Relaxed structures: P4/nmm BiOBr(001) on P4/nmm NdSF(001)

5 cells of BiOBr(001) on 5 of NdSF(001), with [1-20] along [120]; the film is strained by +0.2% and +0.2% in the plane and +0.2% along its normal. The learned potential PET-MAD placed the film on the substrate, for up to three pairs of terminations. DFT then relaxed up to 6 Å on each side of the interface, with the rest of the substrate held and the rest of the film rigid, and the same atoms of each slab alone.

The interface (30 Bi, 30 Br, 30 F, 30 Nd, 30 O and 30 S atoms), relaxed in r2SCAN+rVV10:
180
Lattice="3.932 7.8641 0 -7.8641 3.932 0 0 0 57.6" pbc="T T F"
S -5.893 3.931 6.71
S -1.961 3.931 6.71
S -5.893 7.863 6.71
S -1.961 7.863 6.71
S 1.971 7.863 6.71
Nd 0.005 1.96 7.663
Nd -3.926 5.892 7.663
Nd 0.006 5.892 7.663
Nd -3.926 9.824 7.663
Nd 0.006 9.824 7.663
F -1.963 1.962 9.321
F -3.925 3.928 9.322
F 0.007 3.928 9.322
F -5.895 5.894 9.321
F -1.963 5.894 9.321
F 1.969 5.894 9.321
F -3.925 7.86 9.322
F 0.007 7.86 9.322
F -1.963 9.826 9.321
F -3.925 11.792 9.322
Nd -5.898 3.93 10.962
Nd -1.966 3.93 10.962
Nd -5.898 7.862 10.962
Nd -1.966 7.862 10.962
Nd 1.966 7.862 10.962
S -3.932 1.966 11.859
S 0 1.966 11.859
S -3.932 5.898 11.859
S 0 5.898 11.859
S -3.932 9.83 11.859
S -5.898 3.932 13.912
S -1.966 3.932 13.912
S 1.966 3.932 13.912
S -1.966 7.864 13.912
S 1.966 7.864 13.912
Nd -3.932 1.966 14.762
Nd 0 1.966 14.762
Nd -3.932 5.898 14.762
Nd 0 5.898 14.762
Nd -3.932 9.83 14.762
F 0 0 16.335
F -1.966 1.966 16.335
F -3.932 3.932 16.335
F 0 3.932 16.335
F -5.898 5.898 16.335
F -1.966 5.898 16.335
F 1.966 5.898 16.335
F -3.932 7.864 16.335
F 0 7.864 16.335
F -1.966 9.83 16.335
Nd -5.898 3.932 17.907
Nd -1.966 3.932 17.907
Nd 1.966 3.932 17.907
Nd -1.966 7.864 17.907
Nd 1.966 7.864 17.907
S -3.932 1.966 18.758
S 0 1.966 18.758
S -3.932 5.898 18.758
S 0 5.898 18.758
S -3.932 9.83 18.758
S -5.898 3.932 20.81
S -1.966 3.932 20.81
S 1.966 3.932 20.81
S -1.966 7.864 20.81
S 1.966 7.864 20.81
Nd -3.932 1.968 21.66
Nd 0.001 1.966 21.661
Nd -3.933 5.898 21.669
Nd -0.001 5.898 21.659
Nd -3.933 9.829 21.66
F -1.961 1.962 23.231
F -3.93 3.923 23.219
F -0.001 3.934 23.233
F -5.908 5.896 23.218
F -1.957 5.9 23.22
F 1.957 5.902 23.233
F -3.934 7.874 23.218
F 0.003 7.87 23.234
F 3.928 7.856 23.231
F -1.965 9.83 23.233
Nd -5.901 3.928 24.803
Nd -1.963 3.931 24.799
Nd 1.961 3.934 24.803
Nd -1.965 7.868 24.8
Nd 1.965 7.864 24.794
S -3.922 1.985 25.738
S 0.016 1.956 25.733
S -3.935 5.899 25.663
S -0.019 5.906 25.742
S -3.941 9.813 25.737
Br -1.518 2.777 28.991
Br -6.939 3.565 28.986
Br 1.701 5.071 28.985
Br -0.724 8.216 29.005
Br -3.825 5.891 29.095
Bi -4.228 3.142 30.578
Bi -1.084 5.493 30.576
Bi -6.583 6.287 30.574
Bi 2.064 7.857 30.596
Bi -3.439 8.639 30.58
O -0.301 1.173 31.811
O -3.047 1.558 31.813
O 0.101 3.922 31.826
O -2.656 4.311 31.829
O -5.414 4.716 31.825
O 0.5 6.677 31.813
O -2.253 7.069 31.826
O -5.013 7.469 31.825
O -1.868 9.822 31.825
O -4.62 10.223 31.812
Bi -1.474 2.747 33.06
Bi -6.977 3.532 33.059
Bi 1.672 5.102 33.061
Bi -3.833 5.89 33.059
Bi -0.69 8.249 33.06
Br -4.226 3.138 34.601
Br -1.081 5.498 34.601
Br -6.586 6.284 34.601
Br 2.065 7.857 34.601
Br -3.44 8.643 34.601
Br -1.475 2.749 37.172
Br -6.98 3.535 37.172
Br 1.671 5.108 37.172
Br -3.834 5.895 37.172
Br -0.688 8.254 37.172
Bi -4.23 3.141 38.721
Bi -1.084 5.5 38.721
Bi -6.589 6.287 38.721
Bi 2.062 7.86 38.721
Bi -3.443 8.646 38.721
O -0.298 1.175 39.969
O -3.049 1.567 39.969
O 0.096 3.927 39.969
O -2.657 4.32 39.969
O -5.408 4.713 39.969
O 0.489 6.68 39.969
O -2.263 7.072 39.969
O -5.016 7.466 39.969
O -1.871 9.825 39.969
O -4.622 10.218 39.969
Bi -1.472 2.75 41.216
Bi -6.977 3.536 41.216
Bi 1.674 5.109 41.216
Bi -3.831 5.895 41.216
Bi -0.686 8.255 41.216
Br -4.226 3.138 42.766
Br -1.081 5.498 42.766
Br -6.586 6.284 42.766
Br 2.065 7.857 42.766
Br -3.44 8.643 42.766
Br -1.475 2.749 45.337
Br -6.98 3.535 45.337
Br 1.671 5.108 45.337
Br -3.834 5.895 45.337
Br -0.688 8.254 45.337
Bi -4.232 3.143 46.872
Bi -1.087 5.503 46.872
Bi -6.592 6.289 46.872
Bi 2.059 7.862 46.872
Bi -3.446 8.648 46.872
O -0.301 1.179 48.114
O -3.05 1.569 48.117
O 0.096 3.928 48.117
O -2.66 4.324 48.114
O -5.409 4.714 48.117
O 0.486 6.683 48.114
O -2.263 7.074 48.117
O -5.019 7.47 48.114
O -1.874 9.829 48.114
O -4.623 10.219 48.117
Bi -1.478 2.751 49.353
Bi -6.983 3.537 49.353
Bi 1.667 5.11 49.353
Bi -3.837 5.896 49.353
Bi -0.692 8.255 49.353
Br -4.23 3.143 50.943
Br -1.084 5.502 50.943
Br -6.589 6.288 50.943
Br 2.061 7.861 50.943
Br -3.443 8.648 50.943

The strained slab of P4/nmm BiOBr(001) alone (30 Bi, 30 Br and 30 O atoms), relaxed in r2SCAN+rVV10:
90
Lattice="3.932 7.8641 0 -7.8641 3.932 0 0 0 35.84" pbc="T T F"
Br -1.48 2.743 6.947
Br -6.985 3.53 6.947
Br 1.666 5.102 6.947
Br -3.839 5.889 6.947
Br -0.694 8.248 6.947
Bi -4.233 3.139 8.536
Bi -1.087 5.498 8.536
Bi -6.592 6.285 8.536
Bi 2.058 7.858 8.536
Bi -3.446 8.644 8.536
O -0.302 1.173 9.773
O -3.055 1.566 9.774
O 0.091 3.925 9.774
O -2.661 4.318 9.773
O -5.414 4.711 9.774
O 0.484 6.678 9.773
O -2.269 7.07 9.774
O -5.021 7.464 9.773
O -1.875 9.823 9.773
O -4.628 10.216 9.774
Bi -1.482 2.747 11.016
Bi -6.987 3.534 11.016
Bi 1.663 5.106 11.016
Bi -3.842 5.893 11.016
Bi -0.696 8.252 11.016
Br -4.232 3.139 12.551
Br -1.087 5.498 12.551
Br -6.592 6.284 12.551
Br 2.059 7.857 12.551
Br -3.446 8.643 12.551
Br -1.481 2.749 15.122
Br -6.986 3.536 15.122
Br 1.665 5.109 15.122
Br -3.84 5.895 15.122
Br -0.694 8.254 15.122
Bi -4.236 3.141 16.671
Bi -1.09 5.5 16.671
Bi -6.595 6.287 16.671
Bi 2.055 7.86 16.671
Bi -3.449 8.646 16.671
O -0.304 1.175 17.919
O -3.055 1.568 17.919
O 0.09 3.927 17.919
O -2.663 4.321 17.919
O -5.414 4.713 17.919
O 0.483 6.68 17.919
O -2.269 7.072 17.919
O -5.022 7.466 17.919
O -1.877 9.825 17.919
O -4.628 10.218 17.919
Bi -1.478 2.75 19.166
Bi -6.983 3.536 19.166
Bi 1.668 5.109 19.166
Bi -3.837 5.896 19.166
Bi -0.692 8.255 19.166
Br -4.232 3.139 20.716
Br -1.087 5.498 20.716
Br -6.592 6.284 20.716
Br 2.059 7.857 20.716
Br -3.446 8.643 20.716
Br -1.481 2.749 23.287
Br -6.986 3.536 23.287
Br 1.665 5.109 23.287
Br -3.84 5.895 23.287
Br -0.694 8.254 23.287
Bi -4.239 3.144 24.822
Bi -1.093 5.503 24.822
Bi -6.598 6.289 24.822
Bi 2.053 7.862 24.822
Bi -3.452 8.649 24.822
O -0.307 1.179 26.064
O -3.056 1.569 26.067
O 0.09 3.928 26.067
O -2.666 4.324 26.064
O -5.415 4.715 26.067
O 0.48 6.684 26.064
O -2.269 7.074 26.067
O -5.025 7.47 26.064
O -1.88 9.829 26.064
O -4.629 10.219 26.067
Bi -1.484 2.751 27.303
Bi -6.989 3.537 27.303
Bi 1.661 5.11 27.303
Bi -3.843 5.897 27.303
Bi -0.698 8.256 27.303
Br -4.236 3.143 28.893
Br -1.09 5.502 28.893
Br -6.595 6.289 28.893
Br 2.055 7.862 28.893
Br -3.449 8.648 28.893
